Relaxed structures from a DFT study of atomic Cl adsorbed on bare Ge(111), with adatoms and rest atoms (2×2)

They can include metastable forms and reference structures, such as a clean host or a free molecule. Learned potentials proposed many of the starting structures, and made any amorphous part.

A slab (ClGe75H12, net moment 1 μB), relaxed in r2SCAN+rVV10 with the first 36 atoms held:
88
Lattice="13.8561 0 0 -6.928 11.9997 0 0 0 27" pbc="T T F"
H 0.021 0.011 5.003
H 6.934 0.01 5
H 3.463 1.998 5.003
H 10.391 2.024 5.003
H 0.006 4.01 5
H 6.949 4.011 5.003
H 3.463 6.024 5.003
H 10.391 5.998 5.003
H 0.021 8.011 5.003
H 6.934 8.01 5
H -3.465 10.024 5.003
H 3.463 9.998 5.003
Ge 0 0 6.544
Ge 6.928 0 6.544
Ge 3.464 2 6.544
Ge 10.392 2 6.544
Ge 0 4 6.544
Ge 6.928 4 6.544
Ge -3.464 6 6.544
Ge 3.464 6 6.544
Ge 0 8 6.544
Ge 6.928 8 6.544
Ge -3.464 10 6.544
Ge 3.464 10 6.544
Ge 4.619 0 7.36
Ge 11.547 0 7.36
Ge 1.155 2 7.36
Ge 8.083 2 7.36
Ge -2.309 4 7.36
Ge 4.619 4 7.36
Ge 1.155 6 7.36
Ge 8.083 6 7.36
Ge -2.309 8 7.36
Ge 4.619 8 7.36
Ge -5.773 10 7.36
Ge 1.155 10 7.36
Ge 8.048 1.928 9.799
Ge 1.128 2.068 9.794
Ge -2.237 4.011 9.794
Ge 4.639 4.009 9.831
Ge 1.134 5.964 9.791
Ge 8.038 6.074 9.798
Ge -2.312 8.022 9.831
Ge 4.684 8.005 9.796
Ge 8.038 9.933 9.799
Ge 1.127 10.059 9.795
Ge -2.223 11.998 9.798
Ge 4.609 11.983 9.83
Ge 9.231 4.002 10.239
Ge -4.613 11.995 10.239
Ge 2.316 8.011 10.316
Ge 5.766 2.017 10.73
Ge 12.687 1.975 10.676
Ge 2.341 4.013 10.691
Ge -1.159 6.034 10.691
Ge 5.763 5.997 10.741
Ge -4.6 8.002 10.731
Ge -1.152 9.989 10.741
Ge 5.763 10.01 10.743
Ge 2.324 11.996 10.743
Ge 9.218 4.009 12.627
Ge -4.601 11.987 12.627
Ge 2.32 8.019 12.692
Ge 5.878 1.854 13.235
Ge 12.692 1.984 13.166
Ge 2.35 4.038 13.182
Ge -1.142 6.054 13.182
Ge 5.834 6.152 13.244
Ge 9.058 8.017 13.235
Ge 5.814 9.841 13.247
Ge -1.053 10.128 13.244
Ge 2.153 11.956 13.247
Ge 3.437 1.88 13.794
Ge 10.283 2.082 13.793
Ge 0.005 4.008 13.834
Ge 7.017 4.012 13.774
Ge 10.302 5.917 13.794
Ge -3.498 10.082 13.774
Ge -6.802 11.945 13.793
Ge 3.422 6.164 13.91
Ge 0.164 8.045 13.91
Ge 3.398 9.885 13.902
Ge 6.921 8 14.487
Ge 0.004 11.994 14.485
Ge 9.227 4.004 15.228
Ge -4.61 11.992 15.228
Ge 2.316 8.01 15.471
Cl -0.006 3.99 16.034
